Relaxed surfaces of K2GeAs2 (Ibam)

Miller indices refer to the conventional cell with roughly a = 7.0 Å, b = 13.2 Å, c = 6.5 Å. A slab's termination, or an adsorbate's site, needn't be the most stable one. Unless it was free, the lattice is the bulk crystal's, which may come from another functional.

A (010) slab (8 As, 4 Ge and 8 K atoms), relaxed in r2SCAN+rVV10:
20
Lattice="6.5958 0 0 0 6.9617 0 0 0 26.009" pbc="T T F"
K 3.298 1.235 7.812
K 0 5.727 7.812
As 0 2.29 8.294
As 3.298 4.671 8.294
Ge 1.649 3.481 9.693
Ge 4.947 3.481 9.693
As 3.298 2.271 11.064
As 0 4.691 11.064
K 0 1.156 11.574
K 3.298 5.806 11.574
K 3.298 2.325 14.435
K 0 4.636 14.435
As 0 1.21 14.945
As 3.298 5.751 14.945
Ge 1.649 0 16.316
Ge 4.947 0 16.316
As 3.298 1.191 17.715
As 0 5.771 17.715
K 0 2.246 18.197
K 3.298 4.716 18.197

A (110) slab (12 As, 6 Ge and 12 K atoms), relaxed in r2SCAN+rVV10:
30
Lattice="6.5958 0 0 3.2979 7.5223 0 0 0 33.7898" pbc="T T F"
K 6.596 0.499 7.946
As 3.298 0.577 9.034
K 6.596 4.728 9.642
As 3.298 5.72 10.311
Ge 4.959 7.481 10.765
Ge 8.232 7.481 10.765
As 6.596 1.75 11.139
K 3.298 2.747 11.844
As 6.596 6.84 12.486
K 3.298 6.896 13.689
K 6.596 3.801 13.952
As 3.298 3.873 15.185
K 3.298 0.459 15.731
As 6.596 1.444 16.477
Ge 1.651 3.221 16.895
Ge 4.945 3.221 16.895
As 6.596 4.999 17.312
K 3.298 5.983 18.059
As 3.298 2.57 18.605
K 6.596 2.642 19.837
K 6.596 7.069 20.101
As 3.298 7.125 21.304
K 3.298 3.696 21.945
As 6.596 4.692 22.651
Ge 4.935 6.485 23.025
Ge 8.257 6.485 23.025
As 3.298 0.723 23.479
K 6.596 1.715 24.148
As 3.298 5.866 24.756
K 6.596 5.944 25.844

A (130) slab (12 As, 6 Ge and 12 K atoms), relaxed in r2SCAN+rVV10:
30
Lattice="6.5958 0 0 3.2979 12.3901 0 0 0 28.7519" pbc="T T F"
K 6.596 5.352 7.868
As 3.298 5.694 8.885
As 6.596 7.735 10.192
K 3.298 8.825 10.286
Ge 1.653 5.959 10.695
Ge 4.942 5.959 10.695
K 3.298 2.99 10.982
As 6.596 4.179 11.05
K 6.596 10.73 11.676
As 3.298 6.215 12.517
As 3.298 11.426 12.565
K 6.596 6.833 13.525
As 3.298 1.064 13.761
K 6.596 2.311 13.858
Ge 4.927 11.735 14.376
Ge 8.264 11.735 14.376
K 3.298 8.768 14.893
As 6.596 10.015 14.991
K 3.298 4.246 15.227
As 6.596 4.865 16.235
As 3.298 12.043 16.187
K 3.298 0.349 17.076
As 3.298 6.901 17.702
K 6.596 8.089 17.77
Ge 1.645 5.121 18.057
Ge 4.951 5.121 18.057
K 6.596 2.254 18.466
As 3.298 3.344 18.56
As 6.596 5.385 19.866
K 3.298 5.727 20.883

A (100) slab (12 As, 6 Ge and 12 K atoms), relaxed in r2SCAN+rVV10:
30
Lattice="6.5958 0 0 0 13.337 0 0 0 27.1888" pbc="T T F"
K 0 4.821 7.929
K 3.298 8.516 7.929
As 3.298 5.322 8.878
As 0 8.015 8.878
Ge 1.649 6.669 10.125
Ge 4.947 6.669 10.125
As 0 5.286 11.333
As 3.298 8.051 11.333
K 0 1.913 11.36
K 3.298 11.424 11.36
As 3.298 1.34 12.344
As 0 11.997 12.344
K 3.298 4.7 12.372
K 0 8.637 12.372
Ge 1.649 0 13.594
Ge 4.947 0 13.594
As 0 1.34 14.845
K 0 4.7 14.817
K 3.298 8.637 14.817
As 3.298 11.997 14.845
K 3.298 1.913 15.829
K 0 11.424 15.829
As 3.298 5.286 15.856
As 0 8.051 15.856
Ge 1.649 6.669 17.064
Ge 4.947 6.669 17.064
As 0 5.322 18.311
As 3.298 8.015 18.311
K 3.298 4.821 19.26
K 0 8.516 19.26

A (010) slab (12 As, 6 Ge and 12 K atoms), relaxed in r2SCAN+rVV10 with the first 10 atoms held:
30
Lattice="6.5958 0 0 0 6.9617 0 0 0 32.6775" pbc="T T F"
K 3.298 2.334 14.449
K 0 4.628 14.449
As 0 1.204 14.928
As 3.298 5.758 14.928
Ge 1.649 0 16.339
Ge 4.947 0 16.339
As 3.298 1.204 17.749
As 0 5.758 17.749
K 0 2.334 18.229
K 3.298 4.628 18.229
K 3.298 1.235 7.812
K 0 5.727 7.812
As 0 2.29 8.294
As 3.298 4.671 8.294
Ge 1.649 3.481 9.693
Ge 4.947 3.481 9.693
As 3.298 2.271 11.064
As 0 4.691 11.064
K 0 1.156 11.574
K 3.298 5.806 11.574
K 3.298 1.156 21.104
K 0 5.806 21.104
As 0 2.271 21.614
As 3.298 4.691 21.614
Ge 1.649 3.481 22.985
Ge 4.947 3.481 22.985
As 3.298 2.29 24.384
As 0 4.671 24.384
K 0 1.235 24.865
K 3.298 5.727 24.865
